Relaxed structures from a DFT study of an O vacancy holding one H in amorphous InGaZnO4 of low density (5.53 g/cm³)

They can include metastable forms and reference structures, such as a clean host or a free molecule. Learned potentials proposed many of the starting structures, and made any amorphous part.

A periodic cell (Ga24HIn24O95Zn24, charge -1), relaxed in HSE06:
168
Lattice="13.0894 0 0 0 13.0894 0 0 0 13.0894" pbc="T T T"
Ga 3.914 0.892 0.064
Ga 9.525 2.446 0.107
O 8.031 9.443 0.138
O 9.851 6.876 0.194
O 7.805 2.043 0.272
Zn 3.909 4.212 0.335
O 9.592 4.287 0.272
In 9.675 10.75 0.298
O 11.489 11.985 0.348
O 4.785 2.438 0.56
In 12.967 10.362 0.564
Zn 11.519 7.594 0.84
O 13.036 6.1 0.919
O 4.108 10.454 0.89
Zn 2.466 11.444 1.004
O 2.125 3.944 1.098
O 5.332 8.008 1.122
Zn 5.506 11.782 1.166
Ga 6.422 2.013 1.349
H 0.736 1.37 1.401
O 10.705 1.788 1.406
O 1.178 8.825 1.442
O 11.192 9.481 1.496
O 3.302 0.032 1.555
Zn 7.209 8.658 1.612
In 9.338 5.655 1.905
O 9.132 12.011 1.937
O 4.384 5.255 2.026
O 0.794 11.596 2.041
O 6.217 0.31 2.132
Ga 1.321 2.651 2.134
O 7.513 6.665 2.113
Ga 5.688 6.511 2.185
In 10.973 12.963 2.22
O 6.46 10.438 2.411
Zn 4.588 9.359 2.459
O 12.884 3.589 2.748
Ga 11.192 2.827 2.859
O 6.069 3.075 2.865
O 11.049 6.78 2.853
Zn 4.112 3.456 3
In 12.963 5.662 2.956
Ga 7.966 11.25 3.092
O 9.984 4.128 3.267
Zn 1.591 8.637 3.279
Zn 2.79 0.347 3.409
O 2.599 2.269 3.391
In 11.103 9.665 3.541
O 3.119 9.731 3.572
O 8.978 9.81 3.616
Zn 3.312 6.119 3.662
O 1.516 6.716 3.703
O 4.899 7.329 3.737
O 11.631 11.668 3.729
Ga 0.379 11.431 3.766
Ga 5.886 0.174 3.878
O 11.329 1.301 3.91
O 0.224 9.655 4.431
O 7.372 12.304 4.536
O 4.31 12.667 4.499
Ga 6.604 3.199 4.586
O 3.648 4.439 4.672
O 1.636 12.327 4.719
Ga 10.934 6.716 4.753
O 8.264 2.493 4.956
O 7.425 7.749 4.993
O 12.425 5.708 5.059
O 5.896 1.559 5.215
Ga 5.651 8.114 5.231
O 10.618 8.479 5.205
Ga 8.78 8.91 5.21
In 3.485 10.81 5.227
O 9.377 5.987 5.285
In 9.527 4.001 5.445
O 6.337 4.76 5.43
O 5.355 9.877 5.554
Ga 11.339 1.235 5.751
Zn 1.172 6.361 5.807
In 7.948 0.741 5.998
Zn 2.61 3.374 5.968
Ga 4.578 5.372 6.064
O 11.142 3.055 6.155
O 3.074 6.616 6.16
Zn 6.767 10.95 6.242
Ga 0.655 9.606 6.307
O 9.886 0.323 6.434
O 2.658 1.576 6.488
In 7.579 6.185 6.478
In 4.49 0.704 6.552
O 2.456 9.624 6.649
O 8.353 10.004 6.57
O 5.541 6.924 6.702
O 0.225 7.888 6.745
In 1.351 12.978 6.741
O 12.771 1.066 6.844
O 1.252 4.529 6.962
O 13.006 11.14 7.031
O 3.382 12.082 7.002
O 6.442 12.695 7.071
In 12.419 4.055 7.35
O 4.123 4.177 7.37
O 8.593 4.486 7.456
Zn 3.766 7.611 7.645
O 11.512 5.836 8.009
O 8.504 7.298 7.952
Ga 12.166 7.551 8.069
Zn 8.913 9.171 8.237
Zn 9.551 0.194 8.379
O 7.998 1.408 8.438
Zn 2.518 4.719 8.482
O 11.043 8.966 8.516
O 4.659 9.108 8.536
In 3.291 10.647 8.463
In 11.518 11.136 8.484
O 4.98 1.358 8.629
O 9.392 11.268 8.719
Ga 6.52 0.35 8.804
O 1.385 0.108 8.919
Zn 12.774 1.153 8.932
In 9.597 5.863 8.872
Zn 8.027 3.344 8.99
Zn 4.838 3.407 9.009
O 12.27 3.029 9.197
O 11.2 0.078 9.268
O 2.821 6.57 9.254
O 1.678 10.029 9.514
O 2.973 3.192 9.637
In 3.058 1.127 9.715
O 13.061 7.507 9.732
O 6.42 4.106 9.779
Ga 5.79 8.756 9.937
Zn 1.818 8.219 9.951
O 7.62 9.111 9.987
O 3.668 12.131 10.001
O 6.622 12.14 10.046
O 9.489 4.16 10.147
O 5.368 7.039 10.424
O 12.193 10.906 10.453
In 8.395 11.027 10.522
Ga 11.096 3.295 10.585
O 10.164 6.962 10.612
In 1.09 11.726 10.641
Zn 12.939 5.9 10.731
In 11.57 8.842 10.678
Ga 6.244 5.477 10.991
Ga 3.516 6.37 11.004
Ga 5.096 11.738 11.082
O 0.021 0.433 11.209
O 5.27 9.928 11.279
O 11.663 4.797 11.539
O 9.883 9.668 11.481
In 11.142 12.915 11.46
O 10.506 1.934 11.666
O 1.565 5.808 11.7
O 7.838 6.054 11.655
O 2.716 1.17 11.805
O 2.953 7.996 11.786
In 8.572 8.027 11.784
O 4.572 5.12 11.865
Ga 9.815 5.485 11.919
O 9.213 12.267 11.894
In 0.817 2.096 12.11
O 12.611 8.477 12.421
O 1.467 10.997 12.482
O 5.212 12.771 12.559
Zn 4.348 9.017 12.736
Zn 0.65 4.524 12.98
In 1.298 7.488 13.04

A periodic cell (Ga24HIn24O95Zn24, charge +1), relaxed in r2SCAN:
168
Lattice="13.0894 0 0 0 13.0894 0 0 0 13.0894" pbc="T T T"
Ga 4.029 0.799 0.139
In 1.056 0.491 0.152
Zn 3.807 4.148 0.218
O 9.65 4.304 0.25
O 9.811 6.901 0.229
O 7.995 9.495 0.159
In 9.667 10.778 0.318
O 7.823 1.974 0.354
O 11.5 12.059 0.415
O 4.773 2.427 0.596
In 12.96 10.4 0.562
O 1.957 3.842 0.736
H 11.608 1.869 0.755
Zn 11.515 7.616 0.778
O 13.053 6.255 0.914
O 4.229 10.419 0.874
O 5.37 7.952 1.034
Zn 5.718 11.654 1.12
O 10.808 1.842 1.312
O 1.426 9.035 1.336
Ga 6.407 2.031 1.402
Zn 2.533 11.092 1.389
O 11.219 9.483 1.506
O 3.029 13.083 1.482
Zn 7.245 8.576 1.613
Ga 1.236 2.548 1.844
O 4.261 5.237 1.965
In 9.341 5.684 1.953
O 9.104 12.027 1.977
O 6.115 0.307 2.118
Ga 5.625 6.444 2.092
O 7.469 6.614 2.116
O 0.707 11.658 2.099
In 10.977 12.854 2.337
O 6.518 10.363 2.437
Zn 4.661 9.285 2.471
O 12.863 3.591 2.58
O 6.062 3.14 2.866
Zn 4.071 3.458 2.934
In 12.979 5.674 2.93
O 11.059 6.804 2.919
Ga 11.216 2.877 2.959
O 2.518 2.309 3.161
Zn 1.643 8.653 3.221
Ga 8.001 11.185 3.162
O 9.932 4.103 3.259
Zn 2.755 0.407 3.412
O 3.089 9.92 3.401
O 1.519 6.766 3.65
O 4.889 7.405 3.646
In 11.161 9.543 3.58
O 9.038 9.757 3.645
O 11.283 1.262 3.849
Zn 3.319 6.143 3.754
Ga 0.341 11.43 3.848
Ga 5.864 0.143 3.881
O 11.586 11.592 3.883
O 0.277 9.611 4.417
O 7.348 12.272 4.548
O 4.257 12.695 4.469
Ga 6.582 3.183 4.595
O 3.705 4.404 4.659
O 1.63 12.338 4.73
Ga 10.962 6.67 4.826
O 8.253 2.444 4.927
O 7.462 7.719 4.988
O 12.47 5.648 5.074
O 5.882 1.544 5.215
Ga 5.687 8.106 5.181
In 3.484 10.829 5.192
O 9.393 5.952 5.34
O 10.65 8.433 5.311
Ga 8.81 8.89 5.26
In 9.461 3.959 5.497
O 6.39 4.731 5.495
O 5.36 9.877 5.468
Ga 11.327 1.204 5.729
Zn 1.194 6.355 5.798
O 11.213 3.063 5.937
In 7.924 0.708 6.011
Zn 2.634 3.41 5.984
O 3.108 6.627 6.029
Ga 4.619 5.355 6.073
Ga 0.716 9.585 6.307
Zn 6.726 10.927 6.284
O 9.882 0.33 6.449
O 2.638 1.594 6.394
In 7.592 6.195 6.527
In 4.474 0.738 6.592
O 2.529 9.565 6.636
O 8.328 9.995 6.598
O 5.542 6.941 6.674
O 0.264 7.872 6.734
O 12.762 1.061 6.81
In 1.363 12.992 6.755
O 1.293 4.567 6.96
O 13.065 11.123 7.027
O 3.374 12.085 6.995
O 6.417 12.687 7.101
In 12.424 4.092 7.21
O 4.131 4.186 7.386
O 8.664 4.451 7.539
Zn 3.729 7.709 7.514
O 11.542 5.855 7.985
O 8.52 7.296 8.009
Ga 12.164 7.583 8.034
Zn 8.919 9.188 8.261
Zn 9.562 0.224 8.407
O 8.004 1.42 8.481
Zn 2.531 4.749 8.504
O 11.035 8.98 8.523
O 4.715 9.142 8.459
In 3.345 10.681 8.489
In 11.536 11.156 8.459
O 4.946 1.377 8.675
O 9.409 11.299 8.727
Ga 6.498 0.378 8.831
O 1.372 0.194 8.942
Zn 12.788 1.23 8.884
In 9.656 5.863 8.899
Zn 8.059 3.336 9.042
Zn 4.866 3.415 9.024
O 12.176 3.052 9.058
O 11.247 0.109 9.248
O 2.831 6.627 9.174
O 1.69 10.062 9.516
O 3.014 3.281 9.698
O 13.071 7.54 9.703
O 6.463 4.096 9.81
In 2.984 1.228 9.895
Zn 1.845 8.237 9.871
Ga 5.809 8.763 9.884
O 7.651 9.121 9.987
O 6.604 12.147 10.051
O 3.617 12.156 10.063
O 9.596 4.228 10.317
O 5.368 7.051 10.371
O 12.211 10.934 10.461
In 8.385 11.066 10.528
Ga 11.226 3.288 10.604
Zn 13.036 5.88 10.572
In 1.112 11.777 10.597
O 10.248 6.901 10.69
In 11.595 8.856 10.677
Ga 6.208 5.498 10.975
Ga 3.502 6.403 10.961
Ga 5.081 11.741 11.099
O 5.292 9.928 11.236
O 0.047 0.474 11.357
In 11.177 12.903 11.415
O 9.907 9.682 11.507
O 12.171 4.553 11.579
O 1.632 5.884 11.643
O 10.544 1.947 11.678
O 7.792 6.104 11.67
O 2.987 8.081 11.713
O 4.558 5.147 11.846
In 8.552 8.086 11.792
Ga 9.625 5.503 11.919
O 9.24 12.298 11.906
O 2.751 1.078 11.957
O 12.675 8.588 12.429
O 1.395 11.483 12.648
O 5.337 12.721 12.608
Zn 4.43 8.983 12.7
Zn 0.558 4.634 12.864
In 1.37 7.556 13.005
Ga 9.444 2.501 13.066

A periodic cell (Ga24HIn24O95Zn24, charge +1), relaxed in HSE06:
168
Lattice="13.0894 0 0 0 13.0894 0 0 0 13.0894" pbc="T T T"
In 1.052 0.508 0.123
Ga 4.025 0.803 0.119
Zn 3.829 4.149 0.222
O 9.625 4.299 0.229
O 9.809 6.885 0.215
O 8.034 9.468 0.165
In 9.665 10.779 0.311
O 7.841 1.962 0.404
O 11.485 12.051 0.422
O 4.79 2.418 0.568
In 12.947 10.405 0.581
O 1.969 3.825 0.717
H 11.622 1.869 0.754
Zn 11.5 7.611 0.807
O 13.071 6.265 0.921
O 4.217 10.423 0.882
O 5.364 7.957 1.055
Zn 5.697 11.665 1.122
O 10.822 1.847 1.304
O 1.414 9.046 1.331
Zn 2.517 11.114 1.338
Ga 6.398 2.02 1.409
O 3.034 0.002 1.464
O 11.222 9.485 1.536
Zn 7.237 8.568 1.601
Ga 1.242 2.551 1.834
In 9.327 5.658 1.928
O 4.276 5.229 1.968
O 9.114 12.021 1.972
O 6.107 0.301 2.129
Ga 5.624 6.445 2.103
O 7.467 6.592 2.104
O 0.711 11.653 2.101
In 10.967 12.869 2.33
O 6.523 10.366 2.424
Zn 4.655 9.296 2.474
O 12.866 3.598 2.567
Ga 11.22 2.886 2.945
O 6.044 3.107 2.885
In 12.992 5.674 2.923
O 11.041 6.735 2.873
Zn 4.061 3.471 2.956
O 2.513 2.304 3.149
Ga 7.991 11.199 3.149
O 9.915 4.082 3.248
Zn 1.626 8.669 3.219
Zn 2.757 0.401 3.4
O 3.097 9.895 3.436
O 1.521 6.773 3.639
In 11.147 9.606 3.596
O 4.903 7.388 3.66
O 9.035 9.797 3.669
O 11.281 1.277 3.841
Zn 3.319 6.157 3.782
Ga 0.351 11.442 3.847
Ga 5.857 0.144 3.888
O 11.599 11.63 3.873
O 0.262 9.634 4.424
O 7.349 12.281 4.538
O 4.255 12.686 4.47
Ga 6.574 3.177 4.607
O 3.694 4.41 4.676
O 1.628 12.346 4.738
Ga 10.948 6.657 4.772
O 8.241 2.455 4.956
O 12.471 5.673 5.041
O 7.471 7.708 4.991
O 5.881 1.533 5.225
Ga 5.698 8.098 5.186
In 3.494 10.821 5.201
O 9.406 5.933 5.348
O 10.643 8.418 5.252
Ga 8.809 8.885 5.25
In 9.473 3.948 5.497
O 6.382 4.722 5.509
O 5.366 9.867 5.477
Ga 11.337 1.215 5.72
Zn 1.184 6.365 5.805
In 7.927 0.701 5.995
O 11.226 3.073 5.952
Zn 2.632 3.414 6.018
O 3.107 6.629 6.042
Ga 4.617 5.356 6.082
Ga 0.708 9.598 6.31
Zn 6.736 10.917 6.291
O 9.88 0.357 6.433
O 2.654 1.589 6.407
In 7.599 6.18 6.518
In 4.48 0.727 6.596
O 2.514 9.592 6.642
O 8.327 9.966 6.603
O 5.551 6.934 6.672
O 0.257 7.887 6.745
O 12.765 1.047 6.801
In 1.373 12.999 6.753
O 1.274 4.567 6.98
O 13.05 11.121 7.044
O 3.38 12.085 6.993
O 6.442 12.687 7.096
In 12.419 4.084 7.246
O 4.125 4.2 7.398
O 8.676 4.449 7.535
Zn 3.747 7.692 7.54
O 11.56 5.851 8.014
O 8.512 7.265 8.008
Ga 12.169 7.584 8.047
Zn 8.916 9.155 8.261
Zn 9.572 0.227 8.388
O 8.013 1.42 8.493
Zn 2.534 4.747 8.518
O 11.03 8.97 8.528
O 4.709 9.154 8.474
In 3.344 10.691 8.488
In 11.526 11.144 8.461
O 4.963 1.368 8.658
O 9.415 11.3 8.712
Ga 6.514 0.377 8.823
O 1.378 0.181 8.944
Zn 12.781 1.209 8.879
In 9.664 5.856 8.891
Zn 8.055 3.34 9.037
Zn 4.866 3.398 9.022
O 12.166 3.034 9.066
O 2.83 6.633 9.192
O 11.244 0.092 9.252
O 1.722 10.08 9.547
O 3.015 3.248 9.686
O 13.066 7.559 9.718
O 6.458 4.105 9.806
In 2.993 1.207 9.882
Zn 1.841 8.249 9.898
Ga 5.809 8.775 9.892
O 7.653 9.125 9.988
O 3.667 12.17 10.03
O 6.635 12.156 10.051
O 9.603 4.235 10.313
O 5.363 7.067 10.378
O 12.206 10.92 10.445
In 8.405 11.062 10.504
Ga 11.225 3.29 10.613
Zn 13.022 5.896 10.587
In 1.08 11.773 10.595
O 10.241 6.898 10.68
In 11.591 8.86 10.684
Ga 6.201 5.51 10.962
Ga 3.498 6.421 10.975
Ga 5.108 11.75 11.084
O 5.305 9.939 11.242
O 0.027 0.46 11.349
In 11.166 12.908 11.412
O 9.905 9.681 11.498
O 12.184 4.541 11.575
O 1.62 5.916 11.648
O 10.532 1.947 11.674
O 7.783 6.119 11.656
O 2.981 8.085 11.736
O 4.555 5.159 11.838
In 8.568 8.084 11.784
O 2.746 1.058 11.935
Ga 9.603 5.504 11.905
O 9.25 12.278 11.893
O 12.654 8.602 12.442
O 1.36 11.495 12.641
O 5.33 12.721 12.598
Zn 4.435 8.994 12.704
Zn 0.575 4.651 12.865
In 1.348 7.578 13.006
Ga 9.442 2.496 13.066

A periodic cell (Ga24HIn24O95Zn24, charge +1), relaxed in r2SCAN:
168
Lattice="13.0894 0 0 0 13.0894 0 0 0 13.0894" pbc="T T T"
In 1.015 0.551 0.04
Ga 9.534 2.455 0.121
O 7.796 2.115 0.242
Zn 3.81 4.173 0.214
O 9.812 6.91 0.225
O 7.996 9.484 0.154
O 9.703 4.305 0.284
In 9.678 10.764 0.314
O 11.512 12.057 0.386
O 4.812 2.463 0.527
In 12.971 10.437 0.553
O 1.966 3.869 0.734
Zn 11.519 7.623 0.776
O 4.214 10.471 0.846
O 13.06 6.268 0.921
O 5.359 7.974 1.052
Zn 5.7 11.705 1.093
O 3.229 0.028 1.324
O 1.43 9.063 1.325
Ga 6.445 2.057 1.359
O 10.648 1.78 1.452
O 11.227 9.492 1.474
Zn 2.54 11.097 1.454
Zn 7.26 8.581 1.619
Ga 1.205 2.529 1.751
H 3.095 0.73 1.996
O 4.267 5.247 1.96
In 9.36 5.68 1.951
O 9.083 12.004 1.953
O 6.134 0.332 2.091
Ga 5.632 6.461 2.107
O 7.475 6.619 2.117
O 0.782 11.699 2.088
In 10.911 12.963 2.29
O 6.482 10.382 2.414
Zn 4.67 9.317 2.456
O 12.91 3.557 2.579
O 6.066 3.135 2.842
O 2.631 2.136 2.934
Ga 11.217 2.825 2.868
Zn 4.095 3.464 2.911
In 12.96 5.648 2.925
O 11.064 6.843 2.901
Ga 7.976 11.184 3.133
Zn 1.621 8.665 3.211
O 10.053 4.163 3.297
O 3.085 9.933 3.38
In 11.123 9.562 3.539
O 1.503 6.777 3.629
O 8.989 9.727 3.603
Zn 3.29 6.132 3.704
O 4.867 7.39 3.658
Ga 5.822 0.161 3.843
Ga 0.305 11.464 3.803
O 11.559 11.611 3.766
O 11.411 1.293 3.923
Zn 2.562 0.79 4.248
O 0.258 9.646 4.395
O 7.314 12.277 4.514
O 4.225 12.721 4.492
Ga 6.599 3.185 4.569
O 3.629 4.372 4.62
Ga 10.967 6.692 4.804
O 1.533 12.311 4.837
O 8.272 2.473 4.908
O 12.468 5.658 5.05
O 7.435 7.709 4.99
O 5.881 1.553 5.188
Ga 5.665 8.104 5.186
Ga 8.795 8.871 5.232
In 3.469 10.836 5.176
O 9.399 5.984 5.345
O 10.644 8.458 5.281
O 6.354 4.742 5.442
In 9.512 3.985 5.463
O 5.34 9.881 5.467
Ga 11.369 1.23 5.775
Zn 1.165 6.346 5.781
In 7.96 0.706 5.949
Ga 4.594 5.345 6.017
O 3.077 6.6 6.038
O 2.646 1.537 6.114
O 11.158 3.051 6.122
Zn 2.622 3.437 6.069
Zn 6.736 10.933 6.239
Ga 0.686 9.585 6.278
O 9.904 0.311 6.432
In 7.578 6.174 6.52
In 4.519 0.711 6.599
O 2.499 9.599 6.61
O 8.326 9.992 6.564
O 5.518 6.918 6.665
O 0.244 7.874 6.717
O 12.795 1.11 6.895
In 1.276 12.888 6.864
O 1.275 4.555 7.001
O 3.352 12.111 7.011
O 13.022 11.095 7.059
O 6.447 12.697 7.068
In 12.429 4.036 7.336
O 4.117 4.162 7.34
O 8.64 4.467 7.523
Zn 3.747 7.649 7.537
O 11.549 5.84 8.015
O 8.492 7.294 8.001
Ga 12.162 7.571 8.032
Zn 8.899 9.181 8.237
Zn 9.568 0.225 8.383
O 4.724 9.111 8.445
O 8.024 1.431 8.473
Zn 2.535 4.771 8.523
O 11.016 8.952 8.523
In 3.368 10.655 8.465
In 11.492 11.127 8.487
O 4.971 1.376 8.631
O 9.38 11.284 8.703
Ga 6.541 0.374 8.802
In 9.642 5.871 8.896
O 1.395 0.167 8.958
Zn 8.085 3.341 9.046
Zn 4.881 3.429 8.992
Zn 12.794 1.203 9.054
O 12.239 3.043 9.183
O 2.845 6.625 9.177
O 11.223 0.08 9.268
O 1.722 10.051 9.508
O 3.026 3.246 9.629
O 13.08 7.534 9.696
In 3.032 1.195 9.829
O 6.464 4.101 9.782
Zn 1.84 8.228 9.885
Ga 5.824 8.74 9.872
O 7.657 9.103 9.982
O 3.664 12.147 10.019
O 6.628 12.112 9.984
O 9.596 4.233 10.307
O 5.374 7.035 10.367
O 12.218 10.896 10.458
In 8.401 11.045 10.524
Zn 13.011 5.881 10.58
In 1.094 11.736 10.584
Ga 11.206 3.289 10.674
O 10.247 6.894 10.693
In 11.587 8.827 10.682
Ga 6.22 5.482 10.973
Ga 3.513 6.413 10.969
Ga 5.124 11.712 11.043
O 5.301 9.907 11.221
O 0.026 0.489 11.256
O 9.905 9.673 11.499
In 11.135 12.949 11.456
O 12.135 4.592 11.621
O 1.629 5.894 11.635
O 10.508 1.939 11.69
O 7.796 6.085 11.677
O 2.994 8.086 11.718
O 4.558 5.137 11.829
In 8.557 8.069 11.797
O 2.754 1.121 11.867
Ga 9.634 5.481 11.937
O 9.212 12.281 11.917
O 12.691 8.602 12.423
O 5.405 12.734 12.518
O 1.399 11.549 12.633
Zn 4.43 9.004 12.705
Zn 0.545 4.657 12.877
Ga 4.133 0.878 13.006
In 1.37 7.566 13.008

A periodic cell (Ga24HIn24O95Zn24, charge +1), relaxed in HSE06:
168
Lattice="13.0894 0 0 0 13.0894 0 0 0 13.0894" pbc="T T T"
In 1.011 0.566 0.013
Ga 9.53 2.455 0.124
Zn 3.831 4.176 0.218
O 9.808 6.896 0.21
O 8.03 9.461 0.156
O 7.803 2.103 0.279
O 9.68 4.303 0.264
In 9.676 10.764 0.304
O 11.496 12.048 0.384
O 4.823 2.456 0.507
In 12.958 10.442 0.567
O 1.979 3.854 0.723
Zn 11.502 7.617 0.804
O 13.079 6.278 0.926
O 4.203 10.479 0.852
O 5.352 7.982 1.072
Zn 5.683 11.719 1.089
O 3.236 0.042 1.318
O 1.415 9.076 1.32
O 10.659 1.784 1.444
Ga 6.434 2.05 1.367
Zn 2.525 11.116 1.424
O 11.227 9.496 1.5
Zn 7.25 8.575 1.602
Ga 1.211 2.529 1.745
In 9.346 5.655 1.927
O 9.096 11.999 1.946
H 3.086 0.743 1.981
O 4.282 5.243 1.966
O 6.127 0.329 2.102
Ga 5.632 6.465 2.117
O 7.473 6.6 2.104
O 0.775 11.698 2.088
In 10.906 12.976 2.276
O 6.486 10.389 2.399
Zn 4.667 9.336 2.457
O 12.911 3.564 2.562
O 2.625 2.129 2.933
Ga 11.221 2.833 2.859
O 6.052 3.109 2.861
Zn 4.085 3.47 2.931
In 12.979 5.65 2.916
O 11.047 6.768 2.853
Ga 7.967 11.201 3.117
Zn 1.607 8.683 3.209
O 10.02 4.135 3.286
O 3.089 9.925 3.401
In 11.102 9.632 3.549
O 1.513 6.786 3.615
O 8.983 9.768 3.624
Zn 3.295 6.141 3.72
O 4.882 7.375 3.674
Ga 0.313 11.479 3.803
O 11.569 11.651 3.758
Ga 5.815 0.163 3.852
O 11.405 1.306 3.915
Zn 2.569 0.793 4.264
O 0.244 9.67 4.399
O 7.315 12.288 4.504
O 4.227 12.71 4.504
Ga 6.591 3.18 4.582
O 3.624 4.38 4.635
Ga 10.957 6.681 4.749
O 1.522 12.324 4.848
O 8.258 2.482 4.943
O 12.477 5.691 5.014
O 7.446 7.694 4.994
O 5.877 1.544 5.195
Ga 5.678 8.093 5.194
O 10.636 8.446 5.216
Ga 8.793 8.866 5.221
In 3.478 10.827 5.184
O 9.421 5.964 5.36
In 9.527 3.972 5.458
O 6.35 4.733 5.457
O 5.346 9.869 5.472
Ga 11.379 1.242 5.765
Zn 1.163 6.361 5.786
In 7.962 0.698 5.933
Ga 4.595 5.345 6.026
O 2.662 1.537 6.125
O 11.187 3.068 6.11
Zn 2.622 3.44 6.09
O 3.083 6.601 6.058
Zn 6.744 10.925 6.244
Ga 0.674 9.599 6.276
O 9.901 0.343 6.42
In 7.591 6.158 6.513
In 4.523 0.699 6.603
O 2.479 9.637 6.609
O 8.322 9.96 6.567
O 5.532 6.91 6.667
O 0.239 7.89 6.726
O 12.794 1.09 6.889
In 1.276 12.879 6.87
O 1.259 4.548 7.018
O 3.353 12.113 7.011
O 13.008 11.095 7.074
O 6.469 12.699 7.061
In 12.426 4.029 7.366
O 4.114 4.176 7.351
O 8.657 4.463 7.523
Zn 3.779 7.614 7.578
O 11.57 5.835 8.044
O 8.487 7.261 8.005
Ga 12.171 7.571 8.044
Zn 8.897 9.148 8.235
Zn 9.579 0.227 8.367
O 8.033 1.429 8.491
Zn 2.538 4.761 8.532
O 11.013 8.939 8.525
O 4.717 9.12 8.46
In 3.368 10.663 8.463
In 11.483 11.113 8.491
O 4.985 1.366 8.614
O 9.388 11.281 8.685
Ga 6.554 0.373 8.794
In 9.654 5.862 8.889
O 1.395 0.149 8.964
Zn 12.782 1.182 9.047
Zn 8.08 3.344 9.044
Zn 4.881 3.409 8.989
O 12.216 3.02 9.182
O 2.843 6.622 9.199
O 11.217 0.059 9.28
O 1.758 10.067 9.543
O 3.026 3.211 9.614
O 13.077 7.55 9.71
In 3.037 1.171 9.818
O 6.457 4.109 9.779
Zn 1.837 8.239 9.908
Ga 5.823 8.752 9.882
O 7.657 9.107 9.982
O 6.659 12.121 9.985
O 3.718 12.161 9.981
O 9.603 4.242 10.308
O 5.367 7.05 10.37
O 12.218 10.869 10.437
In 8.421 11.04 10.498
Zn 13.008 5.894 10.594
In 1.059 11.727 10.586
Ga 11.206 3.293 10.683
O 10.24 6.891 10.683
In 11.581 8.824 10.688
Ga 6.212 5.494 10.96
Ga 3.508 6.427 10.987
Ga 5.151 11.721 11.028
O 5.311 9.919 11.228
O 0.005 0.472 11.254
O 9.903 9.671 11.488
In 11.119 12.964 11.461
O 12.16 4.575 11.613
O 1.623 5.923 11.644
O 10.5 1.943 11.691
O 7.785 6.101 11.664
O 2.988 8.089 11.742
O 2.752 1.097 11.848
O 4.558 5.151 11.824
In 8.571 8.068 11.788
Ga 9.608 5.484 11.924
O 9.22 12.261 11.9
O 12.67 8.612 12.436
O 5.398 12.738 12.508
O 1.367 11.56 12.629
Zn 4.431 9.018 12.709
Zn 0.564 4.671 12.88
Ga 4.128 0.881 12.991
In 1.349 7.589 13.009
